Relaxed structures from a DFT study of Ru(dmbd)(CO)3 adsorbed on Al-terminated RuAl(100)

They can include metastable forms and reference structures, such as a clean host or a free molecule. Learned potentials proposed many of the starting structures, and made any amorphous part.

A slab (Al72C9H10O3Ru55), relaxed in rev-vdW-DF2 with the first 72 atoms held:
149
Lattice="12.6974 0 0 0 12.6974 0 0 0 30" pbc="T T F"
Al 0 0 6
Al 4.233 0 6
Al 8.465 0 6
Al 2.116 2.116 6
Al 6.349 2.116 6
Al 10.581 2.116 6
Al 0 4.233 6
Al 4.233 4.233 6
Al 8.465 4.233 6
Al 2.116 6.349 6
Al 6.349 6.349 6
Al 10.581 6.349 6
Al 0 8.465 6
Al 4.233 8.465 6
Al 8.465 8.465 6
Al 2.116 10.581 6
Al 6.349 10.581 6
Al 10.581 10.581 6
Ru 2.116 0 7.496
Ru 6.349 0 7.496
Ru 10.581 0 7.496
Ru 0 2.116 7.496
Ru 4.233 2.116 7.496
Ru 8.465 2.116 7.496
Ru 2.116 4.233 7.496
Ru 6.349 4.233 7.496
Ru 10.581 4.233 7.496
Ru 0 6.349 7.496
Ru 4.233 6.349 7.496
Ru 8.465 6.349 7.496
Ru 2.116 8.465 7.496
Ru 6.349 8.465 7.496
Ru 10.581 8.465 7.496
Ru 0 10.581 7.496
Ru 4.233 10.581 7.496
Ru 8.465 10.581 7.496
Al 0 0 8.993
Al 4.233 0 8.993
Al 8.465 0 8.993
Al 2.116 2.116 8.993
Al 6.349 2.116 8.993
Al 10.581 2.116 8.993
Al 0 4.233 8.993
Al 4.233 4.233 8.993
Al 8.465 4.233 8.993
Al 2.116 6.349 8.993
Al 6.349 6.349 8.993
Al 10.581 6.349 8.993
Al 0 8.465 8.993
Al 4.233 8.465 8.993
Al 8.465 8.465 8.993
Al 2.116 10.581 8.993
Al 6.349 10.581 8.993
Al 10.581 10.581 8.993
Ru 2.116 0 10.489
Ru 6.349 0 10.489
Ru 10.581 0 10.489
Ru 0 2.116 10.489
Ru 4.233 2.116 10.489
Ru 8.465 2.116 10.489
Ru 2.116 4.233 10.489
Ru 6.349 4.233 10.489
Ru 10.581 4.233 10.489
Ru 0 6.349 10.489
Ru 4.233 6.349 10.489
Ru 8.465 6.349 10.489
Ru 2.116 8.465 10.489
Ru 6.349 8.465 10.489
Ru 10.581 8.465 10.489
Ru 0 10.581 10.489
Ru 4.233 10.581 10.489
Ru 8.465 10.581 10.489
Al 4.244 0.001 11.963
Al 8.457 0.011 11.965
Al 2.121 2.117 11.956
Al 6.351 2.115 11.973
Al 10.573 2.128 11.956
Al 0.001 4.234 11.953
Al 4.236 4.23 11.957
Al 8.462 4.22 11.964
Al 2.115 6.35 11.954
Al 6.348 6.344 11.957
Al 10.581 6.36 11.961
Al 4.231 8.464 11.953
Al 8.468 8.454 11.952
Al 12.692 8.47 11.962
Al 2.105 10.581 11.962
Al 6.337 10.588 11.955
Al 10.594 10.569 11.963
Al 0.011 12.693 11.952
Ru 2.118 0.002 13.523
Ru 0 2.12 13.532
Ru 4.247 2.116 13.539
Ru 2.115 4.234 13.528
Ru 6.349 4.218 13.544
Ru 10.585 4.236 13.526
Ru 4.23 6.349 13.528
Ru 8.463 6.346 13.524
Ru -0.001 6.351 13.529
Ru 2.113 8.466 13.529
Ru 6.344 8.466 13.535
Ru 4.23 10.577 13.529
Ru 8.473 10.583 13.457
Ru 10.583 12.688 13.457
Ru 6.38 0.012 13.556
Ru 8.453 2.086 13.564
Ru 10.578 8.489 13.564
Ru 12.672 10.584 13.567
Al 12.675 0.007 14.764
Al 2.13 2.114 14.773
Al 10.567 2.09 14.764
Al 4.232 4.232 14.775
Al 8.47 4.217 14.769
Al 12.695 4.236 14.778
Al 2.115 6.35 14.777
Al 6.351 6.336 14.774
Al 10.575 6.359 14.776
Al -0.001 8.465 14.787
Al 4.228 8.466 14.779
Al 8.459 8.487 14.76
Al 2.106 10.587 14.776
Al 6.378 10.601 14.766
Al 4.248 12.693 14.763
Al 6.344 2.116 14.912
Al 10.543 10.615 14.934
Al 8.511 12.656 14.923
C 9.212 11.936 16.702
O 10.107 11.018 16.763
O 6.348 2.05 16.918
C 7.071 1.24 17.462
H 6.012 10.906 17.877
Ru 8.232 0.079 18.303
H 7.583 10.073 18.335
C 6.949 10.958 18.441
C 9.511 1.465 18.581
O 10.319 2.282 18.747
H 9.325 10.422 19.213
H 4.845 12.276 19.424
C 9.311 11.412 19.672
C 6.89 11.67 19.697
H 10.277 11.721 20.079
C 5.574 12.157 20.238
C 8.139 11.903 20.354
H 5.656 0.417 20.769
H 5.163 11.414 20.943
H 9.247 0.416 21.743
C 8.252 12.657 21.65
H 7.499 0.752 21.755
H 8.13 11.963 22.499

A slab (Al72C9H10O3Ru55), relaxed in rev-vdW-DF2 with the first 72 atoms held:
149
Lattice="12.6974 0 0 0 12.6974 0 0 0 30" pbc="T T F"
Al 0 0 6
Al 4.233 0 6
Al 8.465 0 6
Al 2.116 2.116 6
Al 6.349 2.116 6
Al 10.581 2.116 6
Al 0 4.233 6
Al 4.233 4.233 6
Al 8.465 4.233 6
Al 2.116 6.349 6
Al 6.349 6.349 6
Al 10.581 6.349 6
Al 0 8.465 6
Al 4.233 8.465 6
Al 8.465 8.465 6
Al 2.116 10.581 6
Al 6.349 10.581 6
Al 10.581 10.581 6
Ru 2.116 0 7.496
Ru 6.349 0 7.496
Ru 10.581 0 7.496
Ru 0 2.116 7.496
Ru 4.233 2.116 7.496
Ru 8.465 2.116 7.496
Ru 2.116 4.233 7.496
Ru 6.349 4.233 7.496
Ru 10.581 4.233 7.496
Ru 0 6.349 7.496
Ru 4.233 6.349 7.496
Ru 8.465 6.349 7.496
Ru 2.116 8.465 7.496
Ru 6.349 8.465 7.496
Ru 10.581 8.465 7.496
Ru 0 10.581 7.496
Ru 4.233 10.581 7.496
Ru 8.465 10.581 7.496
Al 0 0 8.993
Al 4.233 0 8.993
Al 8.465 0 8.993
Al 2.116 2.116 8.993
Al 6.349 2.116 8.993
Al 10.581 2.116 8.993
Al 0 4.233 8.993
Al 4.233 4.233 8.993
Al 8.465 4.233 8.993
Al 2.116 6.349 8.993
Al 6.349 6.349 8.993
Al 10.581 6.349 8.993
Al 0 8.465 8.993
Al 4.233 8.465 8.993
Al 8.465 8.465 8.993
Al 2.116 10.581 8.993
Al 6.349 10.581 8.993
Al 10.581 10.581 8.993
Ru 2.116 0 10.489
Ru 6.349 0 10.489
Ru 10.581 0 10.489
Ru 0 2.116 10.489
Ru 4.233 2.116 10.489
Ru 8.465 2.116 10.489
Ru 2.116 4.233 10.489
Ru 6.349 4.233 10.489
Ru 10.581 4.233 10.489
Ru 0 6.349 10.489
Ru 4.233 6.349 10.489
Ru 8.465 6.349 10.489
Ru 2.116 8.465 10.489
Ru 6.349 8.465 10.489
Ru 10.581 8.465 10.489
Ru 0 10.581 10.489
Ru 4.233 10.581 10.489
Ru 8.465 10.581 10.489
Al 4.242 0.009 11.966
Al 8.464 0.005 11.969
Al 2.124 2.121 11.95
Al 6.35 2.11 11.968
Al 10.57 2.116 11.965
Al 4.234 4.225 11.96
Al 8.468 4.228 11.96
Al 12.692 4.238 11.954
Al 6.347 6.345 11.954
Al 10.582 6.342 11.959
Al 2.118 6.361 11.963
Al 0.004 8.472 11.963
Al 4.227 8.458 11.957
Al 8.466 8.462 11.951
Al 2.11 10.566 11.963
Al 6.353 10.586 11.954
Al 10.587 10.584 11.96
Al 12.686 12.693 11.959
Ru 2.109 12.682 13.444
Ru 10.607 0.009 13.539
Ru 12.682 2.104 13.498
Ru 2.118 4.234 13.513
Ru 6.347 4.229 13.524
Ru 8.465 6.346 13.533
Ru 0 6.357 13.532
Ru 4.233 6.35 13.544
Ru 6.352 8.459 13.521
Ru 10.58 8.464 13.528
Ru 0.018 10.609 13.534
Ru 4.221 10.592 13.486
Ru 8.465 10.576 13.523
Ru 4.226 2.09 13.57
Ru 8.478 2.116 13.557
Ru 10.58 4.219 13.552
Ru 2.117 8.492 13.559
Ru 6.33 12.694 13.555
Al 2.079 2.081 14.742
Al 6.35 2.111 14.788
Al 0.009 4.216 14.756
Al 4.227 4.216 14.776
Al 8.461 4.23 14.787
Al 6.349 6.344 14.779
Al 10.585 6.343 14.779
Al 2.113 6.354 14.775
Al 4.236 8.502 14.771
Al 8.467 8.467 14.776
Al 12.694 8.498 14.777
Al 6.32 10.577 14.762
Al 10.601 10.597 14.761
Al 8.474 12.687 14.765
Al 0.07 0.013 14.924
Al 10.599 2.103 14.879
Al 2.121 10.621 14.939
Al 4.197 12.661 14.919
C 2.358 11.896 16.524
O 3.534 12.446 16.668
O 10.976 1.72 16.886
C 11.896 0.956 17.084
H 1.685 2.836 17.488
Ru 0.685 0.03 17.726
C 12.501 11.058 17.885
H 2.926 1.57 17.991
C 1.889 1.908 18.035
O 11.968 10.037 18.041
H 12.536 3.409 18.821
H 3.145 12.579 18.957
C 1.069 1.68 19.188
C 2.172 12.21 19.286
C 0.079 2.718 19.64
H 2.182 11.19 19.677
C 1.193 0.406 19.843
H 11.839 2.287 20.014
H 0.524 3.314 20.455
C 0.353 0.015 21.026
H 12.025 0.401 20.974
H 0.305 11.618 21.114
H 0.811 0.4 21.954

A slab (Al72C9H10O3Ru55), relaxed in rev-vdW-DF2 with the first 72 atoms held:
149
Lattice="12.6974 0 0 0 12.6974 0 0 0 30" pbc="T T F"
Al 0 0 6
Al 4.233 0 6
Al 8.465 0 6
Al 2.116 2.116 6
Al 6.349 2.116 6
Al 10.581 2.116 6
Al 0 4.233 6
Al 4.233 4.233 6
Al 8.465 4.233 6
Al 2.116 6.349 6
Al 6.349 6.349 6
Al 10.581 6.349 6
Al 0 8.465 6
Al 4.233 8.465 6
Al 8.465 8.465 6
Al 2.116 10.581 6
Al 6.349 10.581 6
Al 10.581 10.581 6
Ru 2.116 0 7.496
Ru 6.349 0 7.496
Ru 10.581 0 7.496
Ru 0 2.116 7.496
Ru 4.233 2.116 7.496
Ru 8.465 2.116 7.496
Ru 2.116 4.233 7.496
Ru 6.349 4.233 7.496
Ru 10.581 4.233 7.496
Ru 0 6.349 7.496
Ru 4.233 6.349 7.496
Ru 8.465 6.349 7.496
Ru 2.116 8.465 7.496
Ru 6.349 8.465 7.496
Ru 10.581 8.465 7.496
Ru 0 10.581 7.496
Ru 4.233 10.581 7.496
Ru 8.465 10.581 7.496
Al 0 0 8.993
Al 4.233 0 8.993
Al 8.465 0 8.993
Al 2.116 2.116 8.993
Al 6.349 2.116 8.993
Al 10.581 2.116 8.993
Al 0 4.233 8.993
Al 4.233 4.233 8.993
Al 8.465 4.233 8.993
Al 2.116 6.349 8.993
Al 6.349 6.349 8.993
Al 10.581 6.349 8.993
Al 0 8.465 8.993
Al 4.233 8.465 8.993
Al 8.465 8.465 8.993
Al 2.116 10.581 8.993
Al 6.349 10.581 8.993
Al 10.581 10.581 8.993
Ru 2.116 0 10.489
Ru 6.349 0 10.489
Ru 10.581 0 10.489
Ru 0 2.116 10.489
Ru 4.233 2.116 10.489
Ru 8.465 2.116 10.489
Ru 2.116 4.233 10.489
Ru 6.349 4.233 10.489
Ru 10.581 4.233 10.489
Ru 0 6.349 10.489
Ru 4.233 6.349 10.489
Ru 8.465 6.349 10.489
Ru 2.116 8.465 10.489
Ru 6.349 8.465 10.489
Ru 10.581 8.465 10.489
Ru 0 10.581 10.489
Ru 4.233 10.581 10.489
Ru 8.465 10.581 10.489
Al 8.46 4.217 11.947
Al 4.233 -0.001 11.952
Al 2.116 2.119 11.952
Al 6.348 2.125 11.96
Al 10.583 2.11 11.955
Al 0.003 4.232 11.953
Al 4.237 4.24 11.961
Al 2.128 6.348 11.961
Al 6.333 6.346 11.967
Al 10.596 6.356 11.953
Al 4.228 8.461 11.957
Al 8.47 8.478 11.968
Al 12.687 8.468 11.962
Al 2.113 10.582 11.958
Al 6.356 10.591 11.968
Al 10.574 10.58 11.976
Al 8.467 12.682 11.964
Al 12.693 12.693 11.956
Ru 8.457 6.339 13.441
Ru 2.113 0.003 13.521
Ru 0.002 2.116 13.528
Ru 4.231 2.122 13.521
Ru 8.467 2.116 13.517
Ru 2.12 4.234 13.529
Ru 10.586 4.232 13.529
Ru 0.003 6.344 13.53
Ru 2.114 8.466 13.517
Ru 6.351 8.476 13.486
Ru 4.241 10.586 13.539
Ru 6.343 12.695 13.528
Ru 10.583 12.681 13.54
Ru 6.352 4.253 13.562
Ru 4.261 6.35 13.568
Ru 10.557 8.476 13.551
Ru 8.459 10.552 13.574
Ru 12.683 10.58 13.55
Al 0 0.001 14.778
Al 4.23 0.008 14.767
Al 2.118 2.116 14.776
Al 6.354 2.118 14.77
Al 10.577 2.103 14.77
Al 0.005 4.233 14.777
Al 4.235 4.232 14.789
Al 8.472 4.253 14.758
Al 2.13 6.356 14.775
Al 10.547 6.365 14.76
Al 4.25 8.471 14.761
Al 12.685 8.459 14.768
Al 2.115 10.58 14.769
Al 8.461 12.686 14.757
Al 6.402 6.382 14.929
Al 8.438 8.407 14.901
Al 6.351 10.582 14.872
Al 10.568 10.575 14.903
C 7.717 7.778 16.695
O 6.872 6.818 16.76
O 10.509 10.526 16.973
O 6.338 10.772 16.992
C 9.687 9.864 17.553
C 7.081 10.147 17.694
Ru 8.303 8.905 18.343
H 10.479 6.99 18.685
H 8.816 6.249 18.909
C 9.452 7.129 19.034
H 6.94 6.739 19.338
C 6.905 7.79 19.632
H 5.892 8.176 19.766
C 9.271 8.008 20.165
H 11.354 8.532 20.284
C 7.924 8.361 20.481
C 10.456 8.549 20.917
H 10.307 9.575 21.277
H 6.592 9.769 21.408
C 7.571 9.308 21.594
H 8.309 10.11 21.728
H 10.662 7.912 21.795
H 7.499 8.756 22.548

A slab (Al72C9H10O3Ru55), relaxed in rev-vdW-DF2 with the first 72 atoms held:
149
Lattice="12.6974 0 0 0 12.6974 0 0 0 30" pbc="T T F"
Al 0 0 6
Al 4.233 0 6
Al 8.465 0 6
Al 2.116 2.116 6
Al 6.349 2.116 6
Al 10.581 2.116 6
Al 0 4.233 6
Al 4.233 4.233 6
Al 8.465 4.233 6
Al 2.116 6.349 6
Al 6.349 6.349 6
Al 10.581 6.349 6
Al 0 8.465 6
Al 4.233 8.465 6
Al 8.465 8.465 6
Al 2.116 10.581 6
Al 6.349 10.581 6
Al 10.581 10.581 6
Ru 2.116 0 7.496
Ru 6.349 0 7.496
Ru 10.581 0 7.496
Ru 0 2.116 7.496
Ru 4.233 2.116 7.496
Ru 8.465 2.116 7.496
Ru 2.116 4.233 7.496
Ru 6.349 4.233 7.496
Ru 10.581 4.233 7.496
Ru 0 6.349 7.496
Ru 4.233 6.349 7.496
Ru 8.465 6.349 7.496
Ru 2.116 8.465 7.496
Ru 6.349 8.465 7.496
Ru 10.581 8.465 7.496
Ru 0 10.581 7.496
Ru 4.233 10.581 7.496
Ru 8.465 10.581 7.496
Al 0 0 8.993
Al 4.233 0 8.993
Al 8.465 0 8.993
Al 2.116 2.116 8.993
Al 6.349 2.116 8.993
Al 10.581 2.116 8.993
Al 0 4.233 8.993
Al 4.233 4.233 8.993
Al 8.465 4.233 8.993
Al 2.116 6.349 8.993
Al 6.349 6.349 8.993
Al 10.581 6.349 8.993
Al 0 8.465 8.993
Al 4.233 8.465 8.993
Al 8.465 8.465 8.993
Al 2.116 10.581 8.993
Al 6.349 10.581 8.993
Al 10.581 10.581 8.993
Ru 2.116 0 10.489
Ru 6.349 0 10.489
Ru 10.581 0 10.489
Ru 0 2.116 10.489
Ru 4.233 2.116 10.489
Ru 8.465 2.116 10.489
Ru 2.116 4.233 10.489
Ru 6.349 4.233 10.489
Ru 10.581 4.233 10.489
Ru 0 6.349 10.489
Ru 4.233 6.349 10.489
Ru 8.465 6.349 10.489
Ru 2.116 8.465 10.489
Ru 6.349 8.465 10.489
Ru 10.581 8.465 10.489
Ru 0 10.581 10.489
Ru 4.233 10.581 10.489
Ru 8.465 10.581 10.489
Al 4.228 0.011 11.953
Al 8.467 0.001 11.953
Al 2.116 2.106 11.961
Al 6.349 2.123 11.957
Al 10.582 2.115 11.954
Al -0.001 4.231 11.953
Al 4.235 4.243 11.963
Al 8.461 4.236 11.958
Al 2.123 6.337 11.955
Al 10.575 6.348 11.957
Al 6.348 6.351 11.974
Al 4.242 8.456 11.964
Al 8.453 8.462 11.964
Al 12.686 8.469 11.951
Al 2.104 10.595 11.963
Al 6.36 10.573 11.955
Al 10.593 10.582 11.961
Al 0.005 12.692 11.963
Ru 6.353 0.001 13.53
Ru 10.584 0 13.529
Ru 0.001 2.114 13.529
Ru 4.234 2.119 13.524
Ru 8.467 2.116 13.529
Ru 2.112 4.229 13.528
Ru 6.348 4.25 13.546
Ru 10.581 4.231 13.528
Ru 0 6.345 13.532
Ru 8.448 6.35 13.544
Ru 2.114 8.475 13.456
Ru 10.579 8.464 13.523
Ru 4.225 10.58 13.459
Ru 8.469 10.586 13.526
Ru 4.247 6.377 13.554
Ru 6.318 8.453 13.561
Ru 0.025 10.578 13.566
Ru 2.12 12.674 13.565
Al 0.001 0 14.787
Al 2.123 2.106 14.777
Al 6.346 2.129 14.773
Al 10.582 2.116 14.778
Al 0.001 4.229 14.778
Al 4.228 4.25 14.768
Al 8.465 4.233 14.778
Al 2.136 6.377 14.759
Al 10.567 6.352 14.774
Al 0.02 8.459 14.76
Al 8.45 8.471 14.767
Al 6.324 10.567 14.762
Al 10.592 10.575 14.777
Al 4.24 12.676 14.762
Al 8.468 12.696 14.778
Al 6.347 6.35 14.928
Al 4.188 8.501 14.918
Al 2.155 10.548 14.933
C 3.467 9.196 16.691
O 2.579 10.124 16.763
O 6.326 6.41 16.917
C 5.593 7.193 17.495
H 0.726 7.939 17.726
H 2.357 6.248 17.797
Ru 4.385 8.308 18.303
C 5.445 9.894 18.389
O 6.124 10.835 18.425
H 0.971 9.511 18.528
C 2.888 6.701 18.642
C 0.995 8.424 18.678
C 2.327 7.923 19.161
H 3.34 5.968 19.313
H 0.216 8.157 19.412
H 2.174 10.587 19.954
C 3.1 8.624 20.135
C 4.348 8.013 20.514
H 4.399 6.938 20.699
C 2.668 9.95 20.7
H 5.017 8.605 21.141
H 3.531 10.495 21.103
H 1.959 9.794 21.531
